Relaxed structures from a DFT study of these cases:
- MoOCl4 adsorbed on a full inhibitor layer of acetylacetone (enol) (bound by Hacac + OH* → C5H7O2* + H2O; 3.6 per nm²), less one molecule per cell, on amorphous Al2O3 with 7.2 OH per nm²
- the reaction [C5H7O2]* + MoOCl4 → Cl* + [C5H7O2]MoOCl3* at a full inhibitor layer of acetylacetone (enol) (bound by Hacac + OH* → C5H7O2* + H2O; 3.6 per nm²) on amorphous Al2O3 with 7.2 OH per nm²
- the reaction O-H* + MoOCl4 → O-MoOCl3* + HCl at a full inhibitor layer of acetylacetone (enol) (bound by Hacac + OH* → C5H7O2* + H2O; 3.6 per nm²), less one molecule per cell, on amorphous Al2O3 with 7.2 OH per nm²
- the reaction O-H* + MoOCl4 → O-MoOCl3* + HCl at a full inhibitor layer of acetylacetone (enol) (bound by Hacac + OH* → C5H7O2* + H2O; 3.6 per nm²) on amorphous Al2O3 with 7.2 OH per nm²
- MoOCl4 adsorbed on a full inhibitor layer of acetylacetone (enol) (bound by Hacac + OH* → C5H7O2* + H2O; 3.6 per nm²) on amorphous Al2O3 with 7.2 OH per nm²

They can include metastable forms and reference structures, such as a clean host or a free molecule. Learned potentials proposed many of the starting structures, and made any amorphous part.

A slab (Al36C20Cl4H38MoO66), relaxed in r2SCAN+rVV10 with the first 52 atoms held:
165
Lattice="10.3634 0 0 -0.0736 10.699 0 0 0 30" pbc="T T F"
H 0.559 4.656 6
H 9.607 0.713 6.199
H 5.632 10.403 6.731
O 0.467 5.129 6.829
O 9.748 10.666 6.761
H 9.216 6.821 7.071
O 5.081 10.394 7.52
H 5.85 3.325 7.611
H 1.074 0.032 7.696
O 8.667 6.339 7.703
O 9.895 2.857 7.856
O 7.309 9.059 7.923
O 7.394 1.112 8.008
O 5.21 2.731 8.013
O 2.407 3.369 8.13
Al 9.449 4.684 8.081
Al 1.776 5.05 8.104
O 2.843 6.349 8.106
Al 8.641 10.293 8.097
O 1.708 0.529 8.281
Al 1.059 2.227 8.485
Al 5.694 1.061 8.626
O 7.882 4.029 8.639
O 9.609 8.793 8.656
Al 8.473 2.212 8.85
Al 5.698 9.097 8.78
Al 8.071 7.672 8.858
O 3.776 9.044 9.201
Al 3.864 3.176 9.336
O 0.419 4.942 9.326
O 9.387 0.712 9.424
Al 3.141 7.388 9.432
O 4.031 1.361 9.509
O 6.329 7.542 9.528
Al 2.936 10.63 9.5
O 5.972 10.427 9.972
Al 6.879 4.149 10.114
O 0.801 2.328 10.245
O 5.134 4.168 10.174
Al 10.305 8.272 10.16
O 1.593 7.613 10.329
O 9.011 7.104 10.36
O 7.605 2.534 10.503
O 2.728 4.054 10.619
Al 0.226 0.58 10.739
O 4.096 6.629 10.674
Al 0.954 4.024 10.781
O 1.936 10.629 10.955
O 7.274 5.504 11.122
Al 5.875 6.843 11.183
O 9.971 9.604 11.252
Al 4.009 4.947 11.604
Al 5.909 10.119 11.648
Al 8.881 5.948 11.723
O 10.026 4.579 11.919
Al 8.033 1.827 12.087
Al 2.003 7.266 12.057
O 9.723 1.271 12.225
O 6.418 8.442 12.207
O 2.482 5.647 12.534
O 4.41 10.492 12.528
O 6.874 0.591 12.581
O 5.232 5.977 12.608
O 0.283 7.419 12.631
O 4.561 3.531 12.725
Al 2.556 10.414 12.689
Al 10.1 9.12 12.892
O 2.738 8.55 13.031
O 7.728 3.162 13.187
O 2.36 1.38 13.383
O 8.623 5.935 13.587
O 0.839 10.24 13.584
Al 6.06 3.289 13.747
Al 0.331 1.225 13.767
Al 3.541 2.569 13.819
Al 9.574 4.318 13.794
Al 7.119 8.446 13.892
O 0.386 2.986 14.015
O 8.876 8.541 14.001
Al 5.4 0.2 14.051
Al 2.294 5.319 14.257
Al 5.173 6.099 14.309
Al 10.016 7.003 14.393
O 5.103 1.878 14.479
H 1.211 3.263 14.503
O 0.588 5.5 14.53
O 2.751 3.762 14.797
O 3.517 6.56 14.811
O 6.52 7.11 14.846
O 6.704 9.949 14.767
O 6.039 4.654 14.859
Al 2.915 8.297 14.857
O 3.944 9.896 14.974
O 9.372 1.101 15.073
O 1.06 8.087 15.149
O 8.704 4.147 15.438
Al 7.555 5.572 15.37
H 0.623 8.871 15.532
Al 8.001 10.674 15.79
H 3.989 10.091 15.935
O 9.061 6.684 16.066
O 7.379 1.639 16.169
Al 8.99 2.578 16.181
O 9.488 9.697 16.451
O 0.415 2.644 16.728
O 3.217 8.344 16.708
H 1.472 0.164 16.802
H 6.686 1.779 16.818
H 0.964 5.554 16.847
H 2.814 3.488 16.972
O 6.805 5.649 17.117
H 1.137 7.263 17.154
H 3.011 5.84 17.285
C 9.526 6.452 17.272
O 7.15 10.101 17.444
H 4.719 6.066 17.536
C 0.618 6.371 17.489
C 9.944 10.135 17.579
H 1.552 9.358 17.69
C 1.042 10.317 17.679
O 4.059 0.022 17.784
H 2.878 1.938 17.765
C 3.58 7.831 17.813
C 0.978 2.894 17.851
C 2.466 2.95 17.856
C 3.732 6.349 17.914
O 8.505 2.884 18.013
C 7.352 5.879 18.233
C 8.704 6.209 18.351
H 0.845 6.145 18.527
H 1.382 0.167 18.579
C 7.736 10.253 18.561
C 9.122 10.425 18.658
H 2.847 3.396 18.775
C 3.859 10.078 18.836
H 3.642 6.008 18.945
C 3.813 8.648 18.92
C 0.256 3.069 19.032
C 9.227 3.012 19.056
H 9.162 6.161 19.328
H 5.834 4.918 19.394
C 6.52 5.761 19.471
H 9.643 0.005 19.601
H 5.921 6.671 19.569
H 6.341 0.462 19.78
H 6.246 9.405 19.807
C 6.905 10.275 19.799
H 3.897 8.188 19.897
H 4.109 1.161 20.031
H 0.791 3.228 19.959
O 0.758 8.328 19.958
C 3.754 0.137 20.139
H 7.442 3.122 20.231
H 2.687 0.168 20.384
C 8.518 3.065 20.377
H 7.141 5.672 20.359
H 7.515 10.286 20.701
H 8.753 2.163 20.95
H 8.863 3.915 20.97
H 4.179 10.341 20.972
Mo 0.537 8.071 21.574
Cl 0.767 5.768 21.68
Cl 8.649 7.723 21.909
Cl 0.175 10.233 22.321
Cl 2.603 8.204 22.563

A slab (Al36C20Cl4H38MoO66), relaxed in r2SCAN+rVV10 with the first 52 atoms held:
165
Lattice="10.3634 0 0 -0.0736 10.699 0 0 0 30" pbc="T T F"
H 0.559 4.656 6
H 9.607 0.713 6.199
H 5.632 10.403 6.731
O 0.467 5.129 6.829
O 9.748 10.666 6.761
H 9.216 6.821 7.071
O 5.081 10.394 7.52
H 5.85 3.325 7.611
H 1.074 0.032 7.696
O 8.667 6.339 7.703
O 9.895 2.857 7.856
O 7.309 9.059 7.923
O 7.394 1.112 8.008
O 5.21 2.731 8.013
O 2.407 3.369 8.13
Al 9.449 4.684 8.081
Al 1.776 5.05 8.104
O 2.843 6.349 8.106
Al 8.641 10.293 8.097
O 1.708 0.529 8.281
Al 1.059 2.227 8.485
Al 5.694 1.061 8.626
O 7.882 4.029 8.639
O 9.609 8.793 8.656
Al 8.473 2.212 8.85
Al 5.698 9.097 8.78
Al 8.071 7.672 8.858
O 3.776 9.044 9.201
Al 3.864 3.176 9.336
O 0.419 4.942 9.326
O 9.387 0.712 9.424
Al 3.141 7.388 9.432
O 4.031 1.361 9.509
O 6.329 7.542 9.528
Al 2.936 10.63 9.5
O 5.972 10.427 9.972
Al 6.879 4.149 10.114
O 0.801 2.328 10.245
O 5.134 4.168 10.174
Al 10.305 8.272 10.16
O 1.593 7.613 10.329
O 9.011 7.104 10.36
O 7.605 2.534 10.503
O 2.728 4.054 10.619
Al 0.226 0.58 10.739
O 4.096 6.629 10.674
Al 0.954 4.024 10.781
O 1.936 10.629 10.955
O 7.274 5.504 11.122
Al 5.875 6.843 11.183
O 9.971 9.604 11.252
Al 4.009 4.947 11.604
Al 5.908 10.118 11.647
Al 8.881 5.948 11.723
O 10.026 4.578 11.919
Al 8.032 1.827 12.088
Al 2.002 7.266 12.058
O 9.722 1.271 12.225
O 6.419 8.442 12.206
O 2.481 5.647 12.534
O 4.409 10.491 12.526
O 6.872 0.592 12.581
O 5.232 5.976 12.608
O 0.283 7.419 12.632
O 4.559 3.531 12.726
Al 2.556 10.414 12.689
Al 10.1 9.12 12.892
O 2.738 8.55 13.031
O 7.728 3.162 13.188
O 2.36 1.38 13.383
O 8.624 5.936 13.587
O 0.838 10.24 13.584
Al 6.059 3.29 13.748
Al 0.33 1.225 13.768
Al 3.54 2.569 13.82
Al 9.573 4.318 13.795
Al 7.119 8.446 13.891
Al 5.402 0.202 14.048
O 0.385 2.986 14.015
O 8.876 8.542 14.001
Al 2.294 5.319 14.257
Al 5.173 6.098 14.307
Al 10.017 7.003 14.394
O 5.102 1.878 14.479
H 1.21 3.263 14.504
O 0.589 5.5 14.531
O 2.751 3.762 14.799
O 3.517 6.56 14.811
O 6.52 7.11 14.846
O 6.704 9.949 14.766
O 6.038 4.653 14.86
Al 2.916 8.297 14.856
O 3.943 9.896 14.973
O 9.37 1.1 15.072
O 1.062 8.088 15.151
O 8.703 4.147 15.438
Al 7.554 5.572 15.37
H 0.624 8.873 15.532
Al 7.999 10.674 15.79
H 3.99 10.089 15.933
O 9.062 6.684 16.066
O 7.378 1.639 16.169
Al 8.989 2.577 16.181
O 9.487 9.697 16.453
O 0.414 2.64 16.73
O 3.224 8.344 16.708
H 1.477 0.149 16.811
H 6.687 1.779 16.82
H 0.96 5.544 16.858
H 2.813 3.478 16.973
O 6.805 5.652 17.117
H 1.138 7.255 17.143
H 3.012 5.832 17.267
C 9.525 6.453 17.273
O 7.145 10.099 17.442
H 4.718 6.057 17.531
C 0.617 6.37 17.49
C 9.938 10.136 17.582
H 1.54 9.346 17.708
C 1.037 10.31 17.689
O 4.053 0.008 17.807
H 2.874 1.931 17.774
C 3.574 7.82 17.812
C 0.975 2.89 17.853
C 2.463 2.944 17.86
C 3.729 6.337 17.904
O 8.502 2.886 18.012
C 7.35 5.884 18.233
C 8.703 6.212 18.352
H 0.845 6.156 18.531
H 1.375 0.162 18.588
C 7.729 10.257 18.559
C 9.114 10.432 18.657
H 2.844 3.394 18.777
H 3.631 5.991 18.932
C 3.8 8.628 18.928
C 3.849 10.058 18.854
C 0.252 3.068 19.033
C 9.223 3.012 19.055
H 9.161 6.164 19.329
H 5.834 4.92 19.393
C 6.518 5.764 19.47
H 9.634 0.015 19.6
H 5.916 6.672 19.569
H 6.322 0.464 19.768
H 6.246 9.406 19.809
C 6.895 10.283 19.796
H 3.873 8.16 19.902
H 0.786 3.226 19.96
O 0.718 8.346 19.968
H 4.074 1.138 20.056
C 3.737 0.108 20.162
H 7.437 3.126 20.229
H 2.672 0.116 20.416
C 8.512 3.063 20.375
H 7.138 5.676 20.359
H 7.503 10.305 20.698
H 8.741 2.156 20.943
H 8.861 3.907 20.975
H 4.179 10.316 20.987
Mo 0.501 8.079 21.583
Cl 0.736 5.776 21.678
Cl 8.614 7.728 21.921
Cl 0.136 10.237 22.343
Cl 2.569 8.215 22.569

A slab (Al36C20Cl4H38MoO66), relaxed in r2SCAN+rVV10 with the first 52 atoms held:
165
Lattice="10.3634 0 0 -0.0736 10.699 0 0 0 30" pbc="T T F"
H 0.559 4.656 6
H 9.607 0.713 6.199
H 5.632 10.403 6.731
O 0.467 5.129 6.829
O 9.748 10.666 6.761
H 9.216 6.821 7.071
O 5.081 10.394 7.52
H 5.85 3.325 7.611
H 1.074 0.032 7.696
O 8.667 6.339 7.703
O 9.895 2.857 7.856
O 7.309 9.059 7.923
O 7.394 1.112 8.008
O 5.21 2.731 8.013
O 2.407 3.369 8.13
Al 9.449 4.684 8.081
Al 1.776 5.05 8.104
O 2.843 6.349 8.106
Al 8.641 10.293 8.097
O 1.708 0.529 8.281
Al 1.059 2.227 8.485
Al 5.694 1.061 8.626
O 7.882 4.029 8.639
O 9.609 8.793 8.656
Al 8.473 2.212 8.85
Al 5.698 9.097 8.78
Al 8.071 7.672 8.858
O 3.776 9.044 9.201
Al 3.864 3.176 9.336
O 0.419 4.942 9.326
O 9.387 0.712 9.424
Al 3.141 7.388 9.432
O 4.031 1.361 9.509
O 6.329 7.542 9.528
Al 2.936 10.63 9.5
O 5.972 10.427 9.972
Al 6.879 4.149 10.114
O 0.801 2.328 10.245
O 5.134 4.168 10.174
Al 10.305 8.272 10.16
O 1.593 7.613 10.329
O 9.011 7.104 10.36
O 7.605 2.534 10.503
O 2.728 4.054 10.619
Al 0.226 0.58 10.739
O 4.096 6.629 10.674
Al 0.954 4.024 10.781
O 1.936 10.629 10.955
O 7.274 5.504 11.122
Al 5.875 6.843 11.183
O 9.971 9.604 11.252
Al 4.009 4.947 11.604
Al 5.947 10.112 11.647
Al 8.882 5.953 11.727
O 10.022 4.58 11.919
Al 8.058 1.825 12.074
Al 1.979 7.258 12.062
O 9.751 1.275 12.229
O 6.439 8.426 12.205
O 2.477 5.649 12.546
O 4.428 10.484 12.49
O 6.938 0.565 12.573
O 5.221 5.984 12.617
O 0.246 7.418 12.638
O 4.565 3.524 12.705
Al 2.577 10.39 12.683
Al 10.095 9.124 12.895
O 2.727 8.532 13.027
O 7.742 3.153 13.18
O 2.368 1.38 13.362
O 8.615 5.945 13.595
O 0.862 10.226 13.576
Al 0.424 1.238 13.73
Al 6.065 3.28 13.722
Al 3.546 2.578 13.81
Al 9.564 4.311 13.799
Al 7.1 8.413 13.901
O 0.399 2.994 14.003
Al 5.34 0.174 14.052
O 8.864 8.618 14.055
Al 2.291 5.332 14.274
Al 5.158 6.09 14.321
O 5.107 1.867 14.447
Al 9.989 6.997 14.422
H 1.208 3.282 14.512
O 0.579 5.503 14.532
O 2.761 3.771 14.783
O 6.03 4.634 14.839
O 6.646 9.924 14.75
O 3.507 6.581 14.855
O 6.513 7.087 14.864
Al 2.887 8.315 14.871
O 3.881 9.918 14.91
O 9.505 1.041 15.082
O 1.012 8.086 15.143
O 8.686 4.094 15.438
Al 7.537 5.537 15.396
H 0.669 8.932 15.46
Al 8.06 10.69 15.527
H 3.882 10.23 15.863
O 7.406 1.535 16.088
O 9.043 6.634 16.082
Al 9.02 2.532 16.2
H 6.633 1.654 16.647
O 0.438 2.75 16.716
O 3.015 8.527 16.714
H 1.063 5.662 16.762
O 8.599 9.684 16.867
H 0.531 0.319 16.995
H 2.776 3.755 17.037
O 6.784 5.543 17.116
O 4.261 0.333 17.266
C 9.528 6.333 17.275
H 1.068 7.323 17.304
C 0.626 6.35 17.491
H 1 9.431 17.53
H 3.093 6.13 17.638
H 2.934 2.154 17.677
H 4.798 6.537 17.694
C 3.554 8.215 17.828
C 0.368 10.283 17.795
C 0.984 2.957 17.856
C 2.462 3.125 17.87
O 8.544 2.591 18.014
C 9.313 9.822 17.951
C 3.818 6.78 18.118
C 7.373 5.645 18.231
C 8.736 5.949 18.33
C 4.25 10.541 18.415
H 0.862 6.016 18.497
O 6.717 8.653 18.608
C 3.944 9.19 18.748
H 0.766 10.69 18.724
H 2.816 3.512 18.826
H 5.403 1.544 19.142
C 9.255 2.716 19.073
C 0.259 2.967 19.052
H 3.853 6.584 19.188
C 8.838 9.505 19.199
H 5.832 4.628 19.304
H 9.217 5.833 19.29
C 4.798 0.728 19.54
C 6.58 5.403 19.471
C 7.543 8.949 19.472
H 6.055 6.329 19.717
H 4.21 8.856 19.741
H 3.928 1.161 20.045
H 0.785 3.115 19.985
H 9.506 9.645 20.04
O 1.351 7.877 20.1
H 5.362 0.168 20.286
H 7.511 2.836 20.301
H 7.222 5.151 20.313
C 8.545 2.505 20.371
H 8.529 1.426 20.564
C 7.239 8.687 20.936
H 6.193 8.417 21.071
H 9.052 2.994 21.202
H 7.874 7.865 21.286
Cl 2.594 5.313 21.443
H 7.488 9.556 21.549
Mo 1.426 7.313 21.652
Cl 9.913 5.967 21.908
Cl 3.38 8.194 22.495
Cl 0.284 8.91 22.851

A slab (Al36C20Cl4H38MoO66), relaxed in r2SCAN+rVV10 with the first 52 atoms held:
165
Lattice="10.3634 0 0 -0.0736 10.699 0 0 0 30" pbc="T T F"
H 0.559 4.656 6
H 9.607 0.713 6.199
H 5.632 10.403 6.731
O 0.467 5.129 6.829
O 9.748 10.666 6.761
H 9.216 6.821 7.071
O 5.081 10.394 7.52
H 5.85 3.325 7.611
H 1.074 0.032 7.696
O 8.667 6.339 7.703
O 9.895 2.857 7.856
O 7.309 9.059 7.923
O 7.394 1.112 8.008
O 5.21 2.731 8.013
O 2.407 3.369 8.13
Al 9.449 4.684 8.081
Al 1.776 5.05 8.104
O 2.843 6.349 8.106
Al 8.641 10.293 8.097
O 1.708 0.529 8.281
Al 1.059 2.227 8.485
Al 5.694 1.061 8.626
O 7.882 4.029 8.639
O 9.609 8.793 8.656
Al 8.473 2.212 8.85
Al 5.698 9.097 8.78
Al 8.071 7.672 8.858
O 3.776 9.044 9.201
Al 3.864 3.176 9.336
O 0.419 4.942 9.326
O 9.387 0.712 9.424
Al 3.141 7.388 9.432
O 4.031 1.361 9.509
O 6.329 7.542 9.528
Al 2.936 10.63 9.5
O 5.972 10.427 9.972
Al 6.879 4.149 10.114
O 0.801 2.328 10.245
O 5.134 4.168 10.174
Al 10.305 8.272 10.16
O 1.593 7.613 10.329
O 9.011 7.104 10.36
O 7.605 2.534 10.503
O 2.728 4.054 10.619
Al 0.226 0.58 10.739
O 4.096 6.629 10.674
Al 0.954 4.024 10.781
O 1.936 10.629 10.955
O 7.274 5.504 11.122
Al 5.875 6.843 11.183
O 9.971 9.604 11.252
Al 4.009 4.947 11.604
Al 5.908 10.116 11.647
Al 8.88 5.947 11.724
O 10.026 4.579 11.917
Al 8.032 1.827 12.088
Al 2.003 7.265 12.055
O 9.721 1.27 12.225
O 6.421 8.443 12.209
O 2.485 5.649 12.536
O 4.412 10.492 12.529
O 6.87 0.591 12.583
O 5.233 5.978 12.609
O 0.287 7.42 12.634
O 4.562 3.531 12.727
Al 2.557 10.419 12.685
Al 10.102 9.121 12.892
O 2.74 8.553 13.022
O 7.727 3.164 13.187
O 2.366 1.379 13.388
O 8.625 5.936 13.586
O 0.841 10.242 13.583
Al 0.327 1.226 13.77
Al 3.545 2.57 13.823
Al 6.061 3.294 13.751
Al 9.572 4.317 13.795
Al 7.123 8.446 13.895
Al 5.418 0.206 14.043
O 0.391 2.988 14.005
O 8.88 8.54 14.002
Al 2.297 5.32 14.258
Al 5.177 6.101 14.308
Al 10.018 7.001 14.395
O 5.107 1.878 14.48
H 1.208 3.263 14.504
O 0.591 5.5 14.527
O 2.759 3.767 14.8
O 3.52 6.567 14.815
Al 2.913 8.3 14.837
O 6.713 9.951 14.77
O 6.039 4.656 14.865
O 6.523 7.111 14.852
O 3.959 9.875 14.977
O 9.372 1.106 15.074
O 1.07 8.091 15.153
O 8.703 4.144 15.439
Al 7.557 5.572 15.382
H 0.625 8.874 15.533
Al 8.01 10.671 15.799
H 4.019 10.078 15.934
O 9.072 6.678 16.066
O 7.384 1.632 16.186
Al 8.993 2.578 16.194
O 9.509 9.7 16.441
O 0.421 2.653 16.724
O 3.217 8.344 16.723
H 1.474 0.208 16.78
H 6.703 1.765 16.848
H 0.982 5.519 16.833
H 2.816 3.504 16.971
O 6.816 5.652 17.129
H 1.156 7.23 17.138
H 3.075 5.832 17.267
C 9.547 6.428 17.268
C 0.641 6.337 17.475
O 7.173 10.079 17.452
H 4.773 6.076 17.572
H 1.575 9.384 17.636
C 9.966 10.142 17.568
H 2.892 1.946 17.744
C 1.064 10.341 17.653
O 4.152 0.02 17.774
C 0.985 2.889 17.85
C 3.606 7.823 17.803
C 2.474 2.953 17.85
C 3.77 6.35 17.917
O 8.515 2.876 18.023
C 7.379 5.862 18.244
C 8.734 6.177 18.351
H 0.871 6.113 18.513
H 1.409 0.174 18.561
C 7.767 10.231 18.567
C 9.151 10.416 18.654
H 2.855 3.39 18.774
C 3.907 10.106 18.832
H 3.654 6.017 18.949
C 3.86 8.66 18.916
C 0.271 3.043 19.036
C 9.241 2.986 19.067
H 9.202 6.118 19.324
H 5.871 4.89 19.409
C 6.563 5.727 19.491
H 5.972 6.638 19.62
H 9.604 10.684 19.598
H 6.371 0.424 19.797
H 6.304 9.363 19.834
C 6.947 10.246 19.812
H 3.953 8.201 19.893
O 0.921 8.331 19.87
H 4.064 1.196 20.011
H 0.809 3.191 19.962
C 3.768 0.154 20.124
H 7.466 3.085 20.258
H 2.706 0.117 20.389
C 8.543 3.019 20.392
H 7.196 5.622 20.368
H 7.565 10.262 20.708
H 8.777 2.104 20.945
H 8.902 3.852 21
H 4.227 10.389 20.955
Cl 0.878 5.723 21.547
Mo 0.667 8.045 21.481
Cl 8.764 7.707 21.807
Cl 0.307 10.209 22.267
Cl 2.727 8.138 22.52

A slab (Al36C20Cl4H38MoO66), relaxed in r2SCAN+rVV10 with the first 52 atoms held:
165
Lattice="10.3634 0 0 -0.0736 10.699 0 0 0 30" pbc="T T F"
H 0.559 4.656 6
H 9.607 0.713 6.199
H 5.632 10.403 6.731
O 0.467 5.129 6.829
O 9.748 10.666 6.761
H 9.216 6.821 7.071
O 5.081 10.394 7.52
H 5.85 3.325 7.611
H 1.074 0.032 7.696
O 8.667 6.339 7.703
O 9.895 2.857 7.856
O 7.309 9.059 7.923
O 7.394 1.112 8.008
O 5.21 2.731 8.013
O 2.407 3.369 8.13
Al 9.449 4.684 8.081
Al 1.776 5.05 8.104
O 2.843 6.349 8.106
Al 8.641 10.293 8.097
O 1.708 0.529 8.281
Al 1.059 2.227 8.485
Al 5.694 1.061 8.626
O 7.882 4.029 8.639
O 9.609 8.793 8.656
Al 8.473 2.212 8.85
Al 5.698 9.097 8.78
Al 8.071 7.672 8.858
O 3.776 9.044 9.201
Al 3.864 3.176 9.336
O 0.419 4.942 9.326
O 9.387 0.712 9.424
Al 3.141 7.388 9.432
O 4.031 1.361 9.509
O 6.329 7.542 9.528
Al 2.936 10.63 9.5
O 5.972 10.427 9.972
Al 6.879 4.149 10.114
O 0.801 2.328 10.245
O 5.134 4.168 10.174
Al 10.305 8.272 10.16
O 1.593 7.613 10.329
O 9.011 7.104 10.36
O 7.605 2.534 10.503
O 2.728 4.054 10.619
Al 0.226 0.58 10.739
O 4.096 6.629 10.674
Al 0.954 4.024 10.781
O 1.936 10.629 10.955
O 7.274 5.504 11.122
Al 5.875 6.843 11.183
O 9.971 9.604 11.252
Al 4.009 4.947 11.604
Al 5.944 10.121 11.65
Al 8.903 5.93 11.734
O 10.015 4.493 11.953
Al 8.038 1.836 12.09
Al 1.974 7.238 12.05
O 9.769 1.358 12.211
O 6.397 8.459 12.211
O 2.448 5.626 12.537
O 4.435 10.5 12.518
O 6.942 0.556 12.601
O 5.191 6.006 12.611
O 0.241 7.364 12.59
O 4.63 3.542 12.676
Al 2.613 10.38 12.652
Al 10.145 9.114 12.929
O 2.65 8.558 13.017
O 2.417 1.494 13.14
O 7.768 3.16 13.234
Al 0.662 1.372 13.458
O 8.553 5.885 13.567
O 0.856 10.348 13.568
Al 3.58 2.639 13.756
Al 6.075 3.346 13.775
Al 9.369 4.213 13.889
Al 7.09 8.516 13.91
O 8.83 8.525 13.908
Al 5.358 0.204 14.077
Al 2.19 5.304 14.263
Al 5.063 6.17 14.303
Al 9.897 6.942 14.343
O 5.115 1.902 14.437
O 0.106 2.747 14.392
O 0.47 5.408 14.535
O 2.769 3.781 14.74
O 5.944 4.726 14.845
O 3.377 6.62 14.822
O 6.452 7.157 14.806
Al 2.729 8.338 14.909
O 3.785 9.916 14.899
O 6.542 9.927 14.892
H 0.767 3.102 15.024
O 0.861 8.132 14.998
Al 7.425 5.672 15.419
O 8.484 4.208 15.54
H 0.446 8.744 15.628
H 3.704 10.268 15.803
O 8.946 6.747 16.013
O 7.995 1.447 16.32
H 5.054 8.005 16.4
Al 7.289 10.538 16.439
H 3.724 2.358 16.475
O 9.019 9.793 16.534
Cl 2.765 1.459 16.586
Al 8.67 2.94 16.736
H 1.063 6.266 16.706
O 2.648 8.53 16.796
H 0.46 0.859 17.003
H 4.654 6.384 17.026
O 5.606 0.538 17.133
O 0.09 3.256 17.073
H 2.39 4.214 17.141
O 6.77 5.691 17.144
C 9.418 6.626 17.239
C 4.693 7.448 17.259
H 1.251 10.03 17.271
Cl 5.251 3.338 17.437
C 0.488 6.772 17.476
H 0.784 7.819 17.501
C 0.567 0.006 17.673
C 3.36 7.913 17.699
C 9.534 10.068 17.7
O 6.876 9.343 17.848
H 5.423 7.593 18.041
C 0.643 3.58 18.19
C 2.046 4.055 18.16
C 7.316 5.918 18.263
C 8.636 6.357 18.339
H 0.725 6.366 18.449
O 8.203 3.217 18.473
H 2.684 3.318 18.648
H 0.906 0.328 18.654
Mo 5.272 1.342 18.673
H 2.169 4.964 18.75
C 7.584 9.364 18.914
C 8.884 9.852 18.902
C 3.047 7.607 19.011
H 9.124 6.393 19.301
C -0.023 3.494 19.412
H 6.085 4.656 19.449
O 6.702 1.128 19.497
C 8.972 3.276 19.504
C 6.54 5.643 19.503
H 3.83 7.029 19.49
Cl 3.762 10.527 19.541
H 5.714 6.349 19.587
O 1.035 8.694 19.663
H 9.433 9.978 19.821
C 1.997 7.97 19.918
H 5.942 8.561 20.038
C 6.966 8.894 20.191
H 0.548 3.655 20.317
Cl 4.371 2.835 20.408
H 7.16 5.728 20.392
H 7.569 8.101 20.637
H 7.267 3.276 20.818
C 8.342 3.122 20.851
H 6.956 9.726 20.899
H 8.517 2.096 21.19
H 2.368 6.337 21.302
C 2.158 7.41 21.322
H 8.808 3.788 21.578
H 3.008 7.89 21.814
H 1.259 7.608 21.901
